Relaxed structures from a DFT study of Al(N(CH3)2)3Cl adsorbed on Al-terminated Al3Ta(110)

They can include metastable forms and reference structures, such as a clean host or a free molecule. Learned potentials proposed many of the starting structures, and made any amorphous part.

A slab (Al89C6ClH18N3Ta24), relaxed in rev-vdW-DF2 with the first 64 atoms held:
141
Lattice="13.8361 0 0 -3.2695 13.4442 0 0 0 27.5" pbc="T T F"
Al 2.39 0.84 6
Al 9.308 0.84 6
Al 0.252 2.521 6
Al 7.17 2.521 6
Al 5.032 4.201 6
Al 11.95 4.201 6
Al 2.893 5.882 6
Al 9.811 5.882 6
Al 0.755 7.562 6
Al 7.673 7.562 6
Al -1.383 9.243 6
Al 5.535 9.243 6
Al 3.397 10.923 6
Al 10.315 10.923 6
Al 1.259 12.604 6
Al 8.177 12.604 6
Al 0 0 7.36
Ta 6.918 0 7.36
Al 4.78 1.681 7.36
Ta 11.698 1.681 7.36
Ta 2.642 3.361 7.36
Al 9.56 3.361 7.36
Al 0.503 5.042 7.36
Ta 7.421 5.042 7.36
Ta -1.635 6.722 7.36
Al 5.283 6.722 7.36
Ta 3.145 8.403 7.36
Al 10.063 8.403 7.36
Al 1.007 10.083 7.36
Ta 7.925 10.083 7.36
Ta -1.131 11.764 7.36
Al 5.787 11.764 7.36
Al 2.39 0.84 8.72
Al 9.308 0.84 8.72
Al 0.252 2.521 8.72
Al 7.17 2.521 8.72
Al 5.032 4.201 8.72
Al 11.95 4.201 8.72
Al 2.893 5.882 8.72
Al 9.811 5.882 8.72
Al 0.755 7.562 8.72
Al 7.673 7.562 8.72
Al -1.383 9.243 8.72
Al 5.535 9.243 8.72
Al 3.397 10.923 8.72
Al 10.315 10.923 8.72
Al 1.259 12.604 8.72
Al 8.177 12.604 8.72
Ta 0 0 10.079
Al 6.918 0 10.079
Ta 4.78 1.681 10.079
Al 11.698 1.681 10.079
Al 2.642 3.361 10.079
Ta 9.56 3.361 10.079
Ta 0.503 5.042 10.079
Al 7.421 5.042 10.079
Al -1.635 6.722 10.079
Ta 5.283 6.722 10.079
Al 3.145 8.403 10.079
Ta 10.063 8.403 10.079
Ta 1.007 10.083 10.079
Al 7.925 10.083 10.079
Al -1.131 11.764 10.079
Ta 5.787 11.764 10.079
Al 2.384 0.835 11.395
Al 0.246 2.517 11.416
Al 7.168 2.513 11.362
Al 5.03 4.198 11.405
Al 11.943 4.194 11.419
Al 2.894 5.884 11.411
Al 9.815 5.874 11.415
Al 0.76 7.578 11.414
Al 7.676 7.56 11.409
Al 5.533 9.243 11.362
Al -1.371 9.255 11.42
Al 3.4 10.928 11.438
Al 10.32 10.928 11.414
Al 8.176 12.61 11.405
Al 9.304 0.835 11.485
Al 1.258 12.605 11.466
Ta 11.683 1.666 12.821
Ta 2.627 3.367 12.78
Ta 7.424 5.031 12.784
Ta -1.629 6.725 12.796
Ta 3.168 8.411 12.783
Ta 7.94 10.076 12.775
Ta -1.122 11.785 12.816
Ta 3.634 13.443 12.758
Al 4.746 1.669 12.932
Al 0.502 5.049 13.006
Al 5.283 6.694 12.981
Al 10.076 8.403 13.005
Al 5.788 11.763 12.971
Al 10.555 13.441 12.995
Al 9.534 3.301 13.074
Al 1.081 10.18 13.114
Al 7.115 2.512 13.926
Al 5.579 9.182 13.936
Al 2.36 0.851 14.006
Al 5.009 4.208 14.034
Al 2.893 5.899 14.047
Al 9.815 5.873 14.046
Al 7.694 7.546 14.041
Al 0.77 7.582 14.04
Al 8.168 12.607 14.025
Al 0.231 2.526 14.05
Al 11.942 4.2 14.056
Al -1.363 9.255 14.054
Al 10.326 10.924 14.051
Al 3.493 10.921 14.181
Al 9.134 0.725 14.316
Al 1.365 12.752 14.279
H 5.417 1.851 15.89
H 5.938 10.946 16.108
N 3.803 10.93 16.201
N 8.588 0.507 16.317
N 1.694 13.238 16.261
H 3.742 1.549 16.389
H 7.444 2.333 16.391
H 1.811 10.172 16.371
H 5.214 9.36 16.479
C 4.789 1.24 16.557
Al 3.62 12.825 16.57
H 9.179 2.524 16.734
H 3.088 8.988 16.651
C 5.127 10.45 16.657
H 6.88 12.521 16.673
C 2.796 10.036 16.834
C 8.31 1.861 16.885
H 0.603 11.488 16.872
H -0.286 13.01 16.984
C 9.755 0.004 17.105
H 10.564 0.754 17.067
C 0.703 12.545 17.138
H 5.049 1.456 17.608
H 5.258 10.618 17.741
H 2.728 10.215 17.92
H 8.091 1.794 17.963
H 0.98 12.632 18.199
H 6.212 13.271 18.157
Cl 3.622 12.88 18.775

A slab (Al89C6ClH18N3Ta24), relaxed in rev-vdW-DF2 with the first 64 atoms held:
141
Lattice="13.8361 0 0 -3.2695 13.4442 0 0 0 27.5" pbc="T T F"
Al 2.39 0.84 6
Al 9.308 0.84 6
Al 0.252 2.521 6
Al 7.17 2.521 6
Al 5.032 4.201 6
Al 11.95 4.201 6
Al 2.893 5.882 6
Al 9.811 5.882 6
Al 0.755 7.562 6
Al 7.673 7.562 6
Al -1.383 9.243 6
Al 5.535 9.243 6
Al 3.397 10.923 6
Al 10.315 10.923 6
Al 1.259 12.604 6
Al 8.177 12.604 6
Al 0 0 7.36
Ta 6.918 0 7.36
Al 4.78 1.681 7.36
Ta 11.698 1.681 7.36
Ta 2.642 3.361 7.36
Al 9.56 3.361 7.36
Al 0.503 5.042 7.36
Ta 7.421 5.042 7.36
Ta -1.635 6.722 7.36
Al 5.283 6.722 7.36
Ta 3.145 8.403 7.36
Al 10.063 8.403 7.36
Al 1.007 10.083 7.36
Ta 7.925 10.083 7.36
Ta -1.131 11.764 7.36
Al 5.787 11.764 7.36
Al 2.39 0.84 8.72
Al 9.308 0.84 8.72
Al 0.252 2.521 8.72
Al 7.17 2.521 8.72
Al 5.032 4.201 8.72
Al 11.95 4.201 8.72
Al 2.893 5.882 8.72
Al 9.811 5.882 8.72
Al 0.755 7.562 8.72
Al 7.673 7.562 8.72
Al -1.383 9.243 8.72
Al 5.535 9.243 8.72
Al 3.397 10.923 8.72
Al 10.315 10.923 8.72
Al 1.259 12.604 8.72
Al 8.177 12.604 8.72
Ta 0 0 10.079
Al 6.918 0 10.079
Ta 4.78 1.681 10.079
Al 11.698 1.681 10.079
Al 2.642 3.361 10.079
Ta 9.56 3.361 10.079
Ta 0.503 5.042 10.079
Al 7.421 5.042 10.079
Al -1.635 6.722 10.079
Ta 5.283 6.722 10.079
Al 3.145 8.403 10.079
Ta 10.063 8.403 10.079
Ta 1.007 10.083 10.079
Al 7.925 10.083 10.079
Al -1.131 11.764 10.079
Ta 5.787 11.764 10.079
Al 2.396 0.849 11.413
Al 9.309 0.84 11.41
Al 0.258 2.529 11.413
Al 7.169 2.524 11.379
Al 11.955 4.202 11.413
Al 9.81 5.88 11.412
Al 0.758 7.562 11.379
Al 7.663 7.557 11.409
Al -1.384 9.244 11.411
Al 5.531 9.232 11.41
Al 3.395 10.922 11.412
Al 10.312 10.921 11.412
Al 1.258 12.609 11.413
Al 8.174 12.601 11.412
Al 5.027 4.201 11.461
Al 2.893 5.878 11.461
Ta 11.704 1.678 12.791
Ta 2.655 3.378 12.799
Ta 7.423 5.025 12.775
Ta 12.197 6.725 12.786
Ta 3.128 8.401 12.776
Ta 7.913 10.069 12.8
Ta -1.136 11.769 12.791
Ta 3.652 13.441 12.786
Al -0.001 0 13.002
Al 4.795 1.712 13.014
Al 9.58 3.366 12.988
Al 0.529 5.064 13.014
Al 10.054 8.394 13.005
Al 1.007 10.105 12.988
Al 5.78 11.753 13.005
Al 5.229 6.654 13.061
Al 9.321 0.83 14.044
Al 2.392 0.856 14.04
Al 0.265 2.527 14.04
Al 7.215 2.512 13.97
Al 11.955 4.205 14.049
Al 9.799 5.874 14.047
Al 7.657 7.535 14.042
Al 0.734 7.605 13.969
Al 5.511 9.22 14.043
Al -1.397 9.255 14.044
Al 3.391 10.91 14.047
Al 10.305 10.919 14.049
Al 1.26 12.611 14.049
Al 8.174 12.594 14.049
Al 5.057 4.176 14.278
Al 2.861 5.901 14.277
H 5.06 1.902 16.271
N 5.176 4.035 16.326
H 0.65 5.365 16.273
N 2.694 5.986 16.325
H 3.49 2.719 16.43
H 1.818 4.035 16.429
H 7.157 4.841 16.425
H 3.004 8.102 16.421
H 7.073 3.059 16.521
H 1.294 7.595 16.521
C 4.542 2.755 16.747
C 1.603 5.064 16.747
C 6.578 4.002 16.829
C 2.328 7.34 16.828
Cl 5.696 7.254 16.851
Al 4.368 5.562 17.216
H 4.606 2.628 17.84
H 1.467 5.096 17.84
H 6.588 4.038 17.934
H 2.362 7.36 17.933
H 2.852 3.645 18.91
N 4.168 5.311 19
H 5.432 6.92 19.537
C 3.361 4.289 19.64
C 4.819 6.138 20.003
H 3.974 3.63 20.291
H 2.578 4.733 20.292
H 5.479 5.533 20.66
H 4.079 6.635 20.665

A slab (Al89C6ClH18N3Ta24), relaxed in rev-vdW-DF2 with the first 64 atoms held:
141
Lattice="13.8361 0 0 -3.2695 13.4442 0 0 0 27.5" pbc="T T F"
Al 2.39 0.84 6
Al 9.308 0.84 6
Al 0.252 2.521 6
Al 7.17 2.521 6
Al 5.032 4.201 6
Al 11.95 4.201 6
Al 2.893 5.882 6
Al 9.811 5.882 6
Al 0.755 7.562 6
Al 7.673 7.562 6
Al -1.383 9.243 6
Al 5.535 9.243 6
Al 3.397 10.923 6
Al 10.315 10.923 6
Al 1.259 12.604 6
Al 8.177 12.604 6
Al 0 0 7.36
Ta 6.918 0 7.36
Al 4.78 1.681 7.36
Ta 11.698 1.681 7.36
Ta 2.642 3.361 7.36
Al 9.56 3.361 7.36
Al 0.503 5.042 7.36
Ta 7.421 5.042 7.36
Ta -1.635 6.722 7.36
Al 5.283 6.722 7.36
Ta 3.145 8.403 7.36
Al 10.063 8.403 7.36
Al 1.007 10.083 7.36
Ta 7.925 10.083 7.36
Ta -1.131 11.764 7.36
Al 5.787 11.764 7.36
Al 2.39 0.84 8.72
Al 9.308 0.84 8.72
Al 0.252 2.521 8.72
Al 7.17 2.521 8.72
Al 5.032 4.201 8.72
Al 11.95 4.201 8.72
Al 2.893 5.882 8.72
Al 9.811 5.882 8.72
Al 0.755 7.562 8.72
Al 7.673 7.562 8.72
Al -1.383 9.243 8.72
Al 5.535 9.243 8.72
Al 3.397 10.923 8.72
Al 10.315 10.923 8.72
Al 1.259 12.604 8.72
Al 8.177 12.604 8.72
Ta 0 0 10.079
Al 6.918 0 10.079
Ta 4.78 1.681 10.079
Al 11.698 1.681 10.079
Al 2.642 3.361 10.079
Ta 9.56 3.361 10.079
Ta 0.503 5.042 10.079
Al 7.421 5.042 10.079
Al -1.635 6.722 10.079
Ta 5.283 6.722 10.079
Al 3.145 8.403 10.079
Ta 10.063 8.403 10.079
Ta 1.007 10.083 10.079
Al 7.925 10.083 10.079
Al -1.131 11.764 10.079
Ta 5.787 11.764 10.079
Al 2.389 0.837 11.416
Al 9.304 0.844 11.413
Al 0.257 2.523 11.41
Al 7.175 2.531 11.419
Al 5.042 4.215 11.42
Al 11.95 4.2 11.357
Al 2.903 5.887 11.417
Al 9.808 5.878 11.441
Al 0.752 7.56 11.407
Al 5.532 9.245 11.394
Al 3.384 10.921 11.414
Al 10.32 10.917 11.362
Al 1.249 12.594 11.416
Al 8.176 12.606 11.4
Al 7.668 7.56 11.46
Al -1.39 9.236 11.487
Ta -1.625 6.685 12.749
Ta 6.907 0.003 12.793
Ta 11.702 1.676 12.779
Ta 2.657 3.361 12.79
Ta 7.449 5.073 12.824
Ta 3.134 8.406 12.798
Ta 7.91 10.101 12.752
Ta -1.157 11.745 12.813
Al 0.005 0.016 12.99
Al 4.782 1.683 13.008
Al 9.572 3.377 13.017
Al 0.535 5.04 12.975
Al 10.027 8.347 12.968
Al 5.777 11.78 12.986
Al 5.323 6.758 13.058
Al 0.94 10.041 13.081
Al 12.015 4.171 13.923
Al 10.287 10.946 13.927
Al 0.281 2.509 14.045
Al 0.71 7.54 14.031
Al 5.523 9.279 14.003
Al 3.379 10.93 14.046
Al 8.163 12.613 14.023
Al 2.393 0.824 14.054
Al 9.3 0.846 14.05
Al 7.172 2.537 14.052
Al 5.054 4.216 14.055
Al 2.898 5.887 14.054
Al 1.243 12.594 14.052
Al 9.894 5.837 14.201
Al 7.731 7.659 14.27
Al -1.577 9.09 14.324
H 8.34 10.15 16.041
H 12.333 5.953 16.129
N 10.208 5.79 16.251
N 8.084 8.043 16.295
H 8.3 4.828 16.357
N 11.494 8.863 16.369
H 10.248 10.62 16.407
H 11.735 4.314 16.477
H 6.727 9.671 16.559
H 9.68 3.785 16.695
C 11.572 5.391 16.683
H 7.084 6.181 16.69
H -0.666 7.564 16.742
C 7.801 9.45 16.69
Al 9.948 7.633 16.757
H -1.874 10.915 16.762
C 9.274 4.798 16.858
H 6.082 7.629 16.865
C 11.131 10.207 16.917
C 7.09 7.215 17.048
C -1.123 8.474 17.149
H -0.376 9.283 17.073
H 11.702 5.54 17.77
H 8.06 9.617 17.751
H 9.154 4.962 17.941
H 10.907 10.147 17.996
H 7.287 7.233 18.131
H -1.358 8.318 18.215
Cl 9.932 7.639 18.936

A slab (Al89C6ClH18N3Ta24), relaxed in rev-vdW-DF2 with the first 64 atoms held:
141
Lattice="13.8361 0 0 -3.2695 13.4442 0 0 0 27.5" pbc="T T F"
Al 2.39 0.84 6
Al 9.308 0.84 6
Al 0.252 2.521 6
Al 7.17 2.521 6
Al 5.032 4.201 6
Al 11.95 4.201 6
Al 2.893 5.882 6
Al 9.811 5.882 6
Al 0.755 7.562 6
Al 7.673 7.562 6
Al -1.383 9.243 6
Al 5.535 9.243 6
Al 3.397 10.923 6
Al 10.315 10.923 6
Al 1.259 12.604 6
Al 8.177 12.604 6
Al 0 0 7.36
Ta 6.918 0 7.36
Al 4.78 1.681 7.36
Ta 11.698 1.681 7.36
Ta 2.642 3.361 7.36
Al 9.56 3.361 7.36
Al 0.503 5.042 7.36
Ta 7.421 5.042 7.36
Ta -1.635 6.722 7.36
Al 5.283 6.722 7.36
Ta 3.145 8.403 7.36
Al 10.063 8.403 7.36
Al 1.007 10.083 7.36
Ta 7.925 10.083 7.36
Ta -1.131 11.764 7.36
Al 5.787 11.764 7.36
Al 2.39 0.84 8.72
Al 9.308 0.84 8.72
Al 0.252 2.521 8.72
Al 7.17 2.521 8.72
Al 5.032 4.201 8.72
Al 11.95 4.201 8.72
Al 2.893 5.882 8.72
Al 9.811 5.882 8.72
Al 0.755 7.562 8.72
Al 7.673 7.562 8.72
Al -1.383 9.243 8.72
Al 5.535 9.243 8.72
Al 3.397 10.923 8.72
Al 10.315 10.923 8.72
Al 1.259 12.604 8.72
Al 8.177 12.604 8.72
Ta 0 0 10.079
Al 6.918 0 10.079
Ta 4.78 1.681 10.079
Al 11.698 1.681 10.079
Al 2.642 3.361 10.079
Ta 9.56 3.361 10.079
Ta 0.503 5.042 10.079
Al 7.421 5.042 10.079
Al -1.635 6.722 10.079
Ta 5.283 6.722 10.079
Al 3.145 8.403 10.079
Ta 10.063 8.403 10.079
Ta 1.007 10.083 10.079
Al 7.925 10.083 10.079
Al -1.131 11.764 10.079
Ta 5.787 11.764 10.079
Al 2.389 0.838 11.411
Al 9.314 0.853 11.413
Al 0.248 2.519 11.379
Al 7.181 2.529 11.412
Al 5.033 4.203 11.41
Al 2.889 5.881 11.413
Al 0.751 7.556 11.411
Al 7.673 7.558 11.38
Al -1.388 9.237 11.412
Al 5.534 9.241 11.411
Al 3.396 10.924 11.412
Al 10.315 10.918 11.414
Al 1.259 12.602 11.412
Al 8.179 12.606 11.411
Al 11.951 4.204 11.462
Al 9.814 5.884 11.462
Ta 6.922 0.004 12.793
Ta 11.718 1.685 12.787
Ta 2.647 3.356 12.781
Ta 7.421 5.06 12.785
Ta 12.195 6.713 12.776
Ta 3.138 8.401 12.794
Ta 7.92 10.086 12.782
Ta -1.13 11.755 12.795
Al 4.787 1.683 13
Al 0.484 5.022 13
Al 5.261 6.714 12.99
Al 10.049 8.377 13.005
Al 1 10.073 13.015
Al 5.789 11.771 13.001
Al 10.565 13.42 12.99
Al 9.628 3.447 13.091
Al 2.402 0.83 14.046
Al 9.318 0.856 14.04
Al 0.273 2.482 13.97
Al 7.183 2.532 14.036
Al 5.042 4.202 14.044
Al 0.733 7.545 14.043
Al 7.632 7.571 13.971
Al -1.395 9.215 14.047
Al 5.524 9.251 14.045
Al 3.397 10.926 14.048
Al 1.262 12.603 14.048
Al 8.176 12.613 14.045
Al 2.887 5.874 14.051
Al 10.31 10.914 14.052
Al 12.009 4.236 14.281
Al 9.828 5.939 14.279
H 12.142 2.013 16.325
N 12.185 4.149 16.326
H 0.292 5.051 16.297
H 7.654 5.354 16.282
N 9.678 6.035 16.325
H 0.3 3.263 16.418
H 8.248 7.626 16.446
H 9.959 8.158 16.359
H 8.85 4.069 16.521
H 10.564 2.771 16.586
C -0.221 4.187 16.74
C 11.634 2.857 16.823
C 8.606 5.109 16.784
C 9.282 7.398 16.773
Cl -1.202 7.381 17.067
Al 11.343 5.642 17.258
H -0.137 4.243 17.842
H 11.779 2.769 17.911
H 8.467 5.19 17.874
H 9.297 7.463 17.877
H 9.824 3.597 18.838
N 11.083 5.301 19.023
C 10.287 4.235 19.602
H -1.56 6.924 19.676
C 11.669 6.106 20.084
H 9.469 4.633 20.239
H 10.899 3.575 20.255
H 12.319 5.495 20.744
H 10.887 6.552 20.733
